Relaxed surfaces of La4Ni3O8 (I4/mmm)

Miller indices refer to the conventional cell with roughly a = 4.0 Å, c = 26.1 Å. A slab's termination, or an adsorbate's site, needn't be the most stable one. Unless it was free, the lattice is the bulk crystal's, which may come from another functional.

A (107) slab with H2O added as an adsorbate (H2La24Ni18O49, net moment 2 μB), relaxed in r2SCAN+U with the first 29 atoms held:
93
Lattice="8.0526 0 0 2.0131 19.0536 0 0 0 23.7697" pbc="T T F"
O 2.013 17.833 6.903
O 2.013 12.514 7.229
O 6.039 7.303 7.342
O 6.039 12.433 7.331
O 2.014 7.33 7.397
O 2.011 2.367 7.64
O 6.042 2.358 7.645
Ni 4.024 2.085 7.668
Ni 8.056 2.189 7.667
La 2.011 4.916 7.786
La 6.042 4.903 7.788
La 3.85 18.615 7.869
La 8.229 18.619 7.869
La 4.005 13.326 7.997
La 8.074 13.325 7.997
O 4.166 16.198 8.022
O 7.912 16.199 8.021
Ni 2.013 16.194 8.061
La 4.053 8.125 8.222
La 8.026 8.127 8.221
Ni 6.04 16.187 8.232
O 4.126 10.811 8.382
O 7.952 10.812 8.382
Ni 6.039 10.904 8.384
Ni 2.013 11.014 8.423
O 4.027 5.707 8.571
O 8.052 5.717 8.576
O 4.025 0.688 9.042
O 8.054 0.755 9.046
O 2.028 14.631 9.333
O 6.023 14.636 9.421
O 1.999 9.436 9.61
O 6.046 9.416 9.576
O 6.038 4.338 9.991
O 2.012 4.352 9.989
Ni 6.039 18.12 10.195
La 2.016 1.988 10.34
La 6.036 1.977 10.341
Ni 2.016 18.254 10.379
O 4.034 18.307 10.404
O 8.047 18.308 10.401
Ni 2.011 12.947 10.529
La 3.972 15.724 10.526
La 8.108 15.734 10.521
O 8.068 13.126 10.619
O 4.013 13.079 10.682
La 4.077 10.467 10.812
La 8.006 10.484 10.785
Ni 6.044 13.225 10.8
O 4.002 7.909 10.944
La 4.036 5.196 10.992
La 8.043 5.173 10.962
Ni 6.036 7.943 11.023
O 8.059 7.931 11.018
Ni 2.002 8.076 11.095
O 4.027 2.787 11.318
O 8.052 2.809 11.326
O 6.044 16.77 11.689
O 2.018 16.801 11.813
O 6.114 11.573 11.948
O 1.933 11.52 11.967
O 2.023 6.385 12.238
O 6.005 6.409 12.324
O 2.009 1.425 12.741
O 6.044 1.419 12.74
Ni 6.024 15.177 12.856
O 3.932 15.368 12.926
O 8.157 15.388 12.935
Ni 2.025 15.313 12.986
La 4.002 18.091 13.117
La 8.078 18.087 13.122
Ni 2.04 9.92 13.153
O 4.024 10.092 13.237
La 4.032 12.874 13.337
La 8.054 12.965 13.317
Ni 6.012 10.091 13.358
La 4.028 2.2 13.522
La 8.052 2.224 13.522
La 8.099 7.392 13.523
La 3.97 7.636 13.509
O 4.02 4.757 13.721
O 8.06 4.863 13.688
Ni 2.055 4.982 13.66
Ni 5.999 4.984 13.682
O 8.054 10.3 13.68
O 2.036 13.763 14.031
O 2.015 18.928 14.017
O 6.039 18.872 13.962
O 6.021 13.686 14.079
O 1.936 8.373 14.347
H 8.184 10.014 14.593
O 6.084 8.44 14.689
H 6.005 8.817 15.57

A (107) slab with H2O added as an adsorbate (H2La24Ni18O49, net moment 2 μB), relaxed in r2SCAN+U with the first 29 atoms held:
93
Lattice="8.0526 0 0 2.0131 19.0536 0 0 0 23.7697" pbc="T T F"
O 2.013 17.833 6.903
O 2.013 12.514 7.229
O 6.039 7.303 7.342
O 6.039 12.433 7.331
O 2.014 7.33 7.397
O 2.011 2.367 7.64
O 6.042 2.358 7.645
Ni 4.024 2.085 7.668
Ni 8.056 2.189 7.667
La 2.011 4.916 7.786
La 6.042 4.903 7.788
La 3.85 18.615 7.869
La 8.229 18.619 7.869
La 4.005 13.326 7.997
La 8.074 13.325 7.997
O 4.166 16.198 8.022
O 7.912 16.199 8.021
Ni 2.013 16.194 8.061
La 4.053 8.125 8.222
La 8.026 8.127 8.221
Ni 6.04 16.187 8.232
O 4.126 10.811 8.382
O 7.952 10.812 8.382
Ni 6.039 10.904 8.384
Ni 2.013 11.014 8.423
O 4.027 5.707 8.571
O 8.052 5.717 8.576
O 4.025 0.688 9.042
O 8.054 0.755 9.046
O 2.01 14.65 9.344
O 6.039 14.66 9.437
O 2.008 9.448 9.603
O 6.04 9.419 9.574
O 6.047 4.34 10.014
O 2.012 4.365 10.004
Ni 6.039 18.123 10.205
La 2.029 1.992 10.344
La 6.038 1.983 10.404
Ni 2.011 18.25 10.366
O 4.024 18.27 10.393
O 8.05 18.307 10.436
Ni 2.011 12.947 10.542
La 3.972 15.697 10.516
La 8.102 15.705 10.531
O 4.002 13.109 10.635
O 8.073 13.112 10.641
La 4.062 10.462 10.81
La 8.012 10.463 10.81
Ni 6.038 13.243 10.789
O 3.982 7.902 10.916
O 8.087 7.897 10.932
La 4.042 5.211 10.977
La 8.046 5.178 10.993
Ni 6.035 7.978 11.007
Ni 2.009 8.068 11.05
O 4.024 2.828 11.33
O 8.071 2.773 11.354
O 6.037 16.834 11.763
O 6.035 11.625 11.888
O 2.01 16.818 11.853
O 2.013 11.519 11.996
O 2.015 6.435 12.314
O 6.016 6.581 12.387
O 2.1 1.31 12.703
O 5.979 1.381 12.831
Ni 6.041 15.171 12.874
O 3.923 15.349 12.921
O 8.152 15.353 12.926
Ni 2.01 15.284 12.993
La 3.936 18.041 13.049
La 8.163 18.092 13.07
Ni 2.009 9.92 13.2
Ni 6.036 10.161 13.24
O 4.111 10.055 13.312
O 7.962 10.067 13.311
La 4.03 12.852 13.334
La 8.045 12.851 13.336
La 3.896 7.555 13.464
La 8.169 7.555 13.456
La 8.137 2.243 13.574
La 3.97 2.419 13.573
O 4.11 4.873 13.574
O 7.966 4.887 13.572
Ni 6.055 5.057 13.628
Ni 1.99 4.894 13.671
O 2.011 13.731 14.017
O 2.036 18.87 14.002
O 6.037 13.658 14.067
O 2.004 8.376 14.395
O 6.035 18.729 14.378
O 1.991 3.249 14.938
H 6.007 18.564 15.326
H 1.948 3.676 15.797

A (107) slab with NH3 added as an adsorbate (H3La24NNi18O48, net moment 2 μB), relaxed in r2SCAN+U with the first 29 atoms held:
94
Lattice="8.0526 0 0 2.0131 19.0536 0 0 0 23.7697" pbc="T T F"
O 2.013 17.833 6.903
O 2.013 12.514 7.229
O 6.039 7.303 7.342
O 6.039 12.433 7.331
O 2.014 7.33 7.397
O 2.011 2.367 7.64
O 6.042 2.358 7.645
Ni 4.024 2.085 7.668
Ni 8.056 2.189 7.667
La 2.011 4.916 7.786
La 6.042 4.903 7.788
La 3.85 18.615 7.869
La 8.229 18.619 7.869
La 4.005 13.326 7.997
La 8.074 13.325 7.997
O 4.166 16.198 8.022
O 7.912 16.199 8.021
Ni 2.013 16.194 8.061
La 4.053 8.125 8.222
La 8.026 8.127 8.221
Ni 6.04 16.187 8.232
O 4.126 10.811 8.382
O 7.952 10.812 8.382
Ni 6.039 10.904 8.384
Ni 2.013 11.014 8.423
O 4.027 5.707 8.571
O 8.052 5.717 8.576
O 4.025 0.688 9.042
O 8.054 0.755 9.046
O 2.013 14.638 9.324
O 6.039 14.619 9.374
O 2.014 9.439 9.603
O 6.039 9.409 9.589
O 6.051 4.333 10.013
O 2.002 4.352 10.012
Ni 6.039 18.104 10.17
La 2.031 1.965 10.374
La 6.02 1.951 10.378
Ni 2.014 18.255 10.379
O 4.029 18.334 10.421
O 8.05 18.336 10.421
Ni 2.014 12.941 10.525
La 4.021 15.67 10.519
La 8.059 15.671 10.519
Ni 6.04 13.091 10.627
O 3.987 13.112 10.665
O 8.093 13.114 10.666
La 4.076 10.496 10.808
La 8.003 10.5 10.806
La 4.041 5.229 10.946
O 4 7.877 10.924
O 8.075 7.881 10.929
La 8.039 5.175 10.978
Ni 6.04 7.939 11.002
Ni 2.01 8.075 11.036
O 4.028 2.848 11.328
O 8.051 2.737 11.38
O 6.041 16.68 11.55
O 2.011 16.834 11.844
O 6.041 11.615 11.945
O 2.013 11.514 11.997
O 2.004 6.435 12.27
O 6.047 6.47 12.377
O 2.137 1.393 12.894
O 5.916 1.393 12.896
Ni 2.012 15.342 13.014
O 3.912 15.402 12.951
O 8.164 15.405 12.955
La 3.944 18.003 13.079
La 8.134 18.003 13.084
Ni 2.018 9.939 13.196
O 4.12 10.012 13.309
O 7.955 10.02 13.31
Ni 6.033 10.149 13.26
La 4.064 12.965 13.284
La 8.014 12.964 13.285
La 3.906 7.602 13.444
La 8.154 7.642 13.43
Ni 6.042 15.664 13.37
La 8.054 2.158 13.569
La 4.024 2.514 13.58
O 4.011 4.89 13.703
Ni 1.945 5.032 13.688
Ni 6.099 5.077 13.728
O 8.052 4.755 13.753
O 2.013 13.759 13.994
O 6.039 13.841 14.037
O 6.036 17.573 14.098
O 2.013 18.906 14.056
O 2.01 8.371 14.382
H 6.038 18.908 15.369
N 4.018 0.775 15.861
H 3.2 0.765 16.463
H 4.812 0.76 16.494

A (107) slab with NH3 added as an adsorbate (H3La24NNi18O48, net moment 2 μB), relaxed in r2SCAN+U with the first 29 atoms held:
94
Lattice="8.0526 0 0 2.0131 19.0536 0 0 0 23.7697" pbc="T T F"
O 2.013 17.833 6.903
O 2.013 12.514 7.229
O 6.039 7.303 7.342
O 6.039 12.433 7.331
O 2.014 7.33 7.397
O 2.011 2.367 7.64
O 6.042 2.358 7.645
Ni 4.024 2.085 7.668
Ni 8.056 2.189 7.667
La 2.011 4.916 7.786
La 6.042 4.903 7.788
La 3.85 18.615 7.869
La 8.229 18.619 7.869
La 4.005 13.326 7.997
La 8.074 13.325 7.997
O 4.166 16.198 8.022
O 7.912 16.199 8.021
Ni 2.013 16.194 8.061
La 4.053 8.125 8.222
La 8.026 8.127 8.221
Ni 6.04 16.187 8.232
O 4.126 10.811 8.382
O 7.952 10.812 8.382
Ni 6.039 10.904 8.384
Ni 2.013 11.014 8.423
O 4.027 5.707 8.571
O 8.052 5.717 8.576
O 4.025 0.688 9.042
O 8.054 0.755 9.046
O 2.001 14.64 9.333
O 6.052 14.645 9.421
O 2.009 9.444 9.605
O 6.045 9.418 9.585
O 2.015 4.372 10.01
O 6.038 4.352 10.009
Ni 6.035 18.116 10.199
La 2.011 1.983 10.34
La 6.04 1.969 10.343
Ni 2.013 18.25 10.383
O 4.031 18.314 10.407
O 8.043 18.312 10.414
Ni 2.018 12.952 10.541
La 3.968 15.709 10.535
La 8.107 15.721 10.528
O 4.005 13.1 10.587
O 8.078 13.099 10.662
La 4.073 10.498 10.81
La 8.011 10.482 10.805
Ni 6.032 13.245 10.793
O 4.002 7.876 10.915
O 8.083 7.892 10.938
La 4.04 5.177 10.974
La 8.039 5.185 10.981
Ni 6.042 7.95 11.013
Ni 2.017 8.075 11.039
O 4.027 2.786 11.314
O 8.051 2.807 11.319
O 6.025 16.767 11.7
O 2.021 16.791 11.816
O 6.031 11.618 11.898
O 2.032 11.521 12.013
O 2.013 6.449 12.285
O 6.048 6.502 12.405
O 2.013 1.424 12.737
O 6.039 1.43 12.743
Ni 6.031 15.154 12.86
O 3.922 15.345 12.947
O 8.145 15.371 12.928
Ni 2.005 15.299 12.991
La 4.003 18.081 13.111
La 8.074 18.082 13.116
Ni 2.018 9.918 13.178
Ni 6.053 10.142 13.228
O 4.14 9.966 13.293
O 7.97 10.034 13.315
La 8.048 12.891 13.321
La 3.919 7.57 13.432
La 4.016 12.874 13.435
La 4.024 2.204 13.52
La 8.055 2.218 13.52
La 8.181 7.586 13.452
O 4.023 4.799 13.68
O 8.065 4.822 13.688
Ni 2.019 4.988 13.669
Ni 6.042 5.048 13.71
O 2.012 18.92 14.011
O 6.039 18.883 13.962
O 6.055 13.669 14.094
O 1.98 13.77 14.053
O 2.026 8.392 14.404
H 3.368 10.684 15.664
N 3.642 11.64 15.876
H 4.487 11.594 16.433
H 2.921 12.063 16.448

A (107) slab with NH3 added as an adsorbate (H3La24NNi18O48, net moment 2 μB), relaxed in r2SCAN+U with the first 29 atoms held:
94
Lattice="8.0526 0 0 2.0131 19.0536 0 0 0 23.7697" pbc="T T F"
O 2.013 17.833 6.903
O 2.013 12.514 7.229
O 6.039 7.303 7.342
O 6.039 12.433 7.331
O 2.014 7.33 7.397
O 2.011 2.367 7.64
O 6.042 2.358 7.645
Ni 4.024 2.085 7.668
Ni 8.056 2.189 7.667
La 2.011 4.916 7.786
La 6.042 4.903 7.788
La 3.85 18.615 7.869
La 8.229 18.619 7.869
La 4.005 13.326 7.997
La 8.074 13.325 7.997
O 4.166 16.198 8.022
O 7.912 16.199 8.021
Ni 2.013 16.194 8.061
La 4.053 8.125 8.222
La 8.026 8.127 8.221
Ni 6.04 16.187 8.232
O 4.126 10.811 8.382
O 7.952 10.812 8.382
Ni 6.039 10.904 8.384
Ni 2.013 11.014 8.423
O 4.027 5.707 8.571
O 8.052 5.717 8.576
O 4.025 0.688 9.042
O 8.054 0.755 9.046
O 2.031 14.668 9.359
O 6.035 14.688 9.463
O 2.014 9.432 9.595
O 6.039 9.404 9.576
O 6.037 4.347 10.006
O 2.005 4.369 10.008
Ni 6.046 18.137 10.233
La 2.004 1.99 10.337
La 6.023 1.961 10.351
Ni 2.013 18.251 10.391
O 4.029 18.301 10.432
O 8.057 18.306 10.39
Ni 2.02 12.938 10.52
La 8.092 15.702 10.534
O 8.097 13.091 10.604
La 4.015 15.691 10.551
O 3.994 13.111 10.651
Ni 6.046 13.126 10.66
La 4.076 10.486 10.799
La 8.005 10.483 10.791
O 4 7.881 10.925
O 8.077 7.881 10.929
La 4.038 5.218 10.958
La 8.031 5.193 10.975
Ni 6.04 7.943 11.006
Ni 2.012 8.072 11.035
O 4.021 2.825 11.31
O 8.029 2.79 11.33
O 6.073 16.902 11.822
O 6.047 11.585 11.897
O 2.001 16.855 11.904
O 2.014 11.498 11.984
O 2.012 6.44 12.273
O 6.04 6.48 12.386
O 2.029 1.428 12.739
O 5.968 1.397 12.794
O 8.205 15.281 12.873
Ni 2.047 15.304 13.009
O 3.963 15.41 12.964
La 3.923 18.084 13.077
Ni 2.021 9.927 13.185
Ni 6.042 10.134 13.242
La 8.098 18.025 13.167
O 4.124 10.021 13.31
O 7.964 10.017 13.307
La 4.091 12.897 13.299
La 8.061 12.875 13.28
Ni 6.102 15.449 13.305
La 3.912 7.598 13.448
La 8.163 7.617 13.441
La 8.03 2.214 13.517
La 3.998 2.38 13.519
O 4.011 4.837 13.693
O 8.052 4.785 13.708
Ni 1.976 5.011 13.674
Ni 6.059 5.057 13.714
O 2.053 13.726 13.993
O 2.005 18.918 14.018
O 6.074 13.641 14.092
O 3.861 0.072 14.364
O 2.015 8.372 14.379
N 6.672 16.585 14.887
H 6.202 18.435 14.966
H 7.289 15.913 15.344
H 5.9 16.652 15.55

A (107) slab with NH3 added as an adsorbate (H3La24NNi18O48), relaxed in r2SCAN+U with the first 29 atoms held:
94
Lattice="8.0526 0 0 2.0131 19.0536 0 0 0 23.7697" pbc="T T F"
O 2.013 17.833 6.903
O 2.013 12.514 7.229
O 6.039 7.303 7.342
O 6.039 12.433 7.331
O 2.014 7.33 7.397
O 2.011 2.367 7.64
O 6.042 2.358 7.645
Ni 4.024 2.085 7.668
Ni 8.056 2.189 7.667
La 2.011 4.916 7.786
La 6.042 4.903 7.788
La 3.85 18.615 7.869
La 8.229 18.619 7.869
La 4.005 13.326 7.997
La 8.074 13.325 7.997
O 4.166 16.198 8.022
O 7.912 16.199 8.021
Ni 2.013 16.194 8.061
La 4.053 8.125 8.222
La 8.026 8.127 8.221
Ni 6.04 16.187 8.232
O 4.126 10.811 8.382
O 7.952 10.812 8.382
Ni 6.039 10.904 8.384
Ni 2.013 11.014 8.423
O 4.027 5.707 8.571
O 8.052 5.717 8.576
O 4.025 0.688 9.042
O 8.054 0.755 9.046
O 2.023 14.641 9.335
O 6.028 14.64 9.427
O 6.035 9.424 9.587
O 2.014 9.466 9.603
O 2.016 4.365 10.012
O 6.038 4.37 10.02
Ni 6.043 18.117 10.199
La 2.015 1.981 10.34
La 6.04 1.977 10.342
Ni 2.014 18.253 10.382
O 4.036 18.31 10.412
O 8.047 18.317 10.407
La 3.972 15.724 10.528
La 8.109 15.712 10.538
Ni 2.007 12.969 10.554
O 8.082 13.09 10.602
O 3.99 13.093 10.668
La 4.039 10.462 10.798
La 8.033 10.482 10.805
Ni 6.045 13.235 10.801
O 4.026 7.885 10.937
O 8.047 7.876 10.929
Ni 2.01 7.952 10.916
La 4.028 5.189 10.976
La 8.052 5.187 10.968
Ni 6.037 7.971 11.036
O 4.028 2.794 11.312
O 8.052 2.808 11.313
O 6.055 16.768 11.7
O 2.004 16.796 11.812
O 6.038 11.597 11.898
O 1.995 11.538 12.09
O 2.019 6.443 12.328
O 6.026 6.571 12.485
O 2.015 1.432 12.737
O 6.04 1.433 12.74
Ni 6.046 15.155 12.861
O 3.932 15.382 12.929
Ni 2.021 15.316 12.999
O 8.159 15.357 12.951
La 4.006 18.089 13.114
La 8.075 18.088 13.114
O 8.059 10.033 13.295
Ni 2.003 10.082 13.325
O 4.001 10.075 13.309
Ni 6.036 10.201 13.257
La 4.012 12.909 13.329
La 3.871 7.618 13.4
La 8.193 7.595 13.386
La 4.026 2.214 13.519
La 8.054 2.229 13.515
La 8.08 12.89 13.454
O 4.017 4.801 13.683
O 8.058 4.82 13.678
Ni 2.015 4.981 13.686
Ni 6.034 5.06 13.721
O 2.015 18.926 14.009
O 6.039 18.89 13.962
O 6.021 13.67 14.089
O 2.048 13.808 14.092
O 2 8.553 14.379
H 8.915 10.837 15.738
N 8.521 11.756 15.925
H 9.225 12.311 16.398
H 7.743 11.634 16.561

A (107) slab with NH3 added as an adsorbate (H3La24NNi18O48), relaxed in r2SCAN+U with the first 29 atoms held:
94
Lattice="8.0526 0 0 2.0131 19.0536 0 0 0 23.7697" pbc="T T F"
O 2.013 17.833 6.903
O 2.013 12.514 7.229
O 6.039 7.303 7.342
O 6.039 12.433 7.331
O 2.014 7.33 7.397
O 2.011 2.367 7.64
O 6.042 2.358 7.645
Ni 4.024 2.085 7.668
Ni 8.056 2.189 7.667
La 2.011 4.916 7.786
La 6.042 4.903 7.788
La 3.85 18.615 7.869
La 8.229 18.619 7.869
La 4.005 13.326 7.997
La 8.074 13.325 7.997
O 4.166 16.198 8.022
O 7.912 16.199 8.021
Ni 2.013 16.194 8.061
La 4.053 8.125 8.222
La 8.026 8.127 8.221
Ni 6.04 16.187 8.232
O 4.126 10.811 8.382
O 7.952 10.812 8.382
Ni 6.039 10.904 8.384
Ni 2.013 11.014 8.423
O 4.027 5.707 8.571
O 8.052 5.717 8.576
O 4.025 0.688 9.042
O 8.054 0.755 9.046
O 2.013 14.653 9.344
O 6.039 14.663 9.436
O 2.013 9.436 9.598
O 6.04 9.403 9.577
O 2.015 4.378 10.007
O 6.038 4.36 10.008
Ni 6.039 18.135 10.219
La 2.013 2.002 10.332
La 6.04 1.988 10.335
Ni 2.014 18.241 10.386
O 4.034 18.313 10.429
O 8.044 18.316 10.43
Ni 2.013 12.932 10.517
La 3.999 15.686 10.545
La 8.08 15.687 10.546
O 3.984 13.103 10.648
O 8.095 13.104 10.65
Ni 6.039 13.121 10.659
La 4.078 10.478 10.795
La 8.001 10.478 10.796
O 3.999 7.884 10.928
O 8.079 7.889 10.932
La 4.039 5.199 10.979
La 8.04 5.202 10.978
Ni 6.039 7.947 11.015
Ni 2.013 8.076 11.041
O 4.028 2.804 11.309
O 8.051 2.82 11.314
O 2.013 16.8 11.849
O 6.039 16.797 11.767
O 6.04 11.594 11.908
O 2.013 11.505 11.995
O 2.012 6.445 12.278
O 6.041 6.493 12.396
O 2.014 1.449 12.729
O 6.039 1.453 12.735
O 3.959 15.349 12.947
O 8.12 15.351 12.948
Ni 2.013 15.305 13.03
La 3.997 18.132 13.062
La 8.083 18.132 13.066
Ni 2.013 9.923 13.188
Ni 6.039 10.14 13.25
Ni 6.039 15.381 13.181
O 4.117 10.028 13.311
O 7.962 10.028 13.313
La 4.047 12.873 13.276
La 8.032 12.873 13.275
La 4.024 2.249 13.523
La 8.055 2.253 13.514
La 3.91 7.597 13.45
La 8.167 7.597 13.451
O 4.019 4.821 13.693
O 8.06 4.822 13.696
Ni 2.013 5.004 13.675
Ni 6.039 5.058 13.716
O 2.013 13.722 14.014
O 2.014 18.939 13.994
O 6.039 18.958 14.021
O 6.039 13.669 14.09
O 2.014 8.372 14.388
N 6.04 16.336 15.124
H 6.038 17.364 15.176
H 5.231 15.948 15.595
H 6.853 15.951 15.594

A (107) slab with NH3 added as an adsorbate (H3La24NNi18O48, net moment 2 μB), relaxed in r2SCAN+U with the first 29 atoms held:
94
Lattice="8.0526 0 0 2.0131 19.0536 0 0 0 23.7697" pbc="T T F"
O 2.013 17.833 6.903
O 2.013 12.514 7.229
O 6.039 7.303 7.342
O 6.039 12.433 7.331
O 2.014 7.33 7.397
O 2.011 2.367 7.64
O 6.042 2.358 7.645
Ni 4.024 2.085 7.668
Ni 8.056 2.189 7.667
La 2.011 4.916 7.786
La 6.042 4.903 7.788
La 3.85 18.615 7.869
La 8.229 18.619 7.869
La 4.005 13.326 7.997
La 8.074 13.325 7.997
O 4.166 16.198 8.022
O 7.912 16.199 8.021
Ni 2.013 16.194 8.061
La 4.053 8.125 8.222
La 8.026 8.127 8.221
Ni 6.04 16.187 8.232
O 4.126 10.811 8.382
O 7.952 10.812 8.382
Ni 6.039 10.904 8.384
Ni 2.013 11.014 8.423
O 4.027 5.707 8.571
O 8.052 5.717 8.576
O 4.025 0.688 9.042
O 8.054 0.755 9.046
O 2.013 14.639 9.333
O 6.039 14.643 9.416
O 6.04 9.421 9.584
O 2.013 9.456 9.605
O 2.015 4.365 10.007
O 6.038 4.352 10.009
Ni 6.039 18.12 10.2
La 2.013 1.988 10.339
La 6.04 1.976 10.342
Ni 2.013 18.251 10.385
O 4.032 18.309 10.409
O 8.047 18.312 10.411
Ni 2.013 12.955 10.539
La 3.969 15.728 10.527
La 8.11 15.728 10.527
O 4.003 13.107 10.651
O 8.075 13.109 10.653
La 4.05 10.448 10.815
La 8.029 10.448 10.817
Ni 6.039 13.232 10.773
O 4.014 7.885 10.919
O 8.066 7.889 10.925
La 4.037 5.184 10.977
La 8.042 5.187 10.976
Ni 6.039 7.938 11.004
Ni 2.014 7.996 10.965
O 4.028 2.788 11.313
O 8.051 2.806 11.316
O 6.039 16.771 11.7
O 2.013 16.785 11.821
O 6.039 11.608 11.885
O 2.013 11.541 12.021
O 2.015 6.432 12.288
O 6.038 6.502 12.41
O 2.014 1.426 12.737
O 6.039 1.431 12.744
Ni 6.038 15.166 12.86
O 3.927 15.355 12.935
O 8.151 15.357 12.936
Ni 2.013 15.299 13.007
La 4.005 18.094 13.118
La 8.074 18.095 13.121
O 4.125 10.029 13.336
O 7.954 10.031 13.34
Ni 6.04 10.183 13.279
La 4.028 12.9 13.283
La 8.049 12.903 13.28
La 3.889 7.595 13.417
La 8.191 7.592 13.419
La 4.025 2.218 13.52
La 8.055 2.232 13.517
Ni 2.013 10.111 13.475
O 4.02 4.793 13.681
O 8.061 4.81 13.683
Ni 2.016 4.979 13.672
Ni 6.038 5.048 13.71
O 2.014 18.922 14.013
O 6.039 18.886 13.966
O 6.038 13.652 14.06
O 2.013 13.759 14.077
O 2.014 8.358 14.442
N 2.006 11.104 15.331
H 2.025 12.122 15.435
H 1.175 10.731 15.777
H 2.799 10.693 15.81

A (107) slab with NH3 added as an adsorbate (H3La24NNi18O48, net moment 2 μB), relaxed in r2SCAN+U with the first 29 atoms held:
94
Lattice="8.0526 0 0 2.0131 19.0536 0 0 0 23.7697" pbc="T T F"
O 2.013 17.833 6.903
O 2.013 12.514 7.229
O 6.039 7.303 7.342
O 6.039 12.433 7.331
O 2.014 7.33 7.397
O 2.011 2.367 7.64
O 6.042 2.358 7.645
Ni 4.024 2.085 7.668
Ni 8.056 2.189 7.667
La 2.011 4.916 7.786
La 6.042 4.903 7.788
La 3.85 18.615 7.869
La 8.229 18.619 7.869
La 4.005 13.326 7.997
La 8.074 13.325 7.997
O 4.166 16.198 8.022
O 7.912 16.199 8.021
Ni 2.013 16.194 8.061
La 4.053 8.125 8.222
La 8.026 8.127 8.221
Ni 6.04 16.187 8.232
O 4.126 10.811 8.382
O 7.952 10.812 8.382
Ni 6.039 10.904 8.384
Ni 2.013 11.014 8.423
O 4.027 5.707 8.571
O 8.052 5.717 8.576
O 4.025 0.688 9.042
O 8.054 0.755 9.046
O 2.013 14.649 9.343
O 6.039 14.66 9.434
O 2.013 9.435 9.598
O 6.04 9.408 9.577
O 2.015 4.377 10.006
O 6.038 4.357 10.007
Ni 6.039 18.124 10.211
La 2.014 1.999 10.331
La 6.039 1.985 10.334
Ni 2.014 18.242 10.383
O 4.032 18.313 10.423
O 8.046 18.315 10.425
Ni 2.013 12.937 10.525
La 3.993 15.689 10.55
O 3.99 13.1 10.644
O 8.089 13.101 10.645
La 8.086 15.689 10.551
Ni 6.039 13.165 10.705
La 4.073 10.475 10.799
La 8.006 10.475 10.8
O 4 7.884 10.928
O 8.078 7.888 10.932
La 4.039 5.194 10.978
La 8.039 5.199 10.976
Ni 6.039 7.946 11.012
Ni 2.013 8.071 11.039
O 4.028 2.801 11.311
O 8.051 2.817 11.314
O 6.039 16.807 11.749
O 2.013 16.796 11.842
O 6.039 11.593 11.896
O 2.013 11.503 11.995
O 2.013 6.443 12.276
O 6.039 6.491 12.395
O 2.015 1.445 12.728
O 6.037 1.449 12.735
Ni 2.013 15.294 13.021
O 3.927 15.343 12.953
O 8.151 15.345 12.956
La 3.992 18.124 13.057
La 8.087 18.124 13.06
Ni 2.013 9.921 13.191
Ni 6.04 10.139 13.244
Ni 6.039 15.332 13.163
O 4.119 10.024 13.311
O 7.96 10.026 13.313
La 4.043 12.868 13.298
La 8.035 12.868 13.299
La 3.912 7.591 13.449
La 4.024 2.239 13.524
La 8.055 2.249 13.512
La 8.167 7.591 13.451
O 4.019 4.817 13.692
O 8.06 4.821 13.694
Ni 2.014 5 13.673
Ni 6.039 5.054 13.714
O 2.013 13.722 14.03
O 2.014 18.937 13.992
O 6.039 18.939 14.025
O 6.039 13.599 14.131
O 2.013 8.369 14.386
N 6.039 16.284 15.025
H 6.037 17.315 15.067
H 5.229 15.902 15.501
H 6.852 15.906 15.5
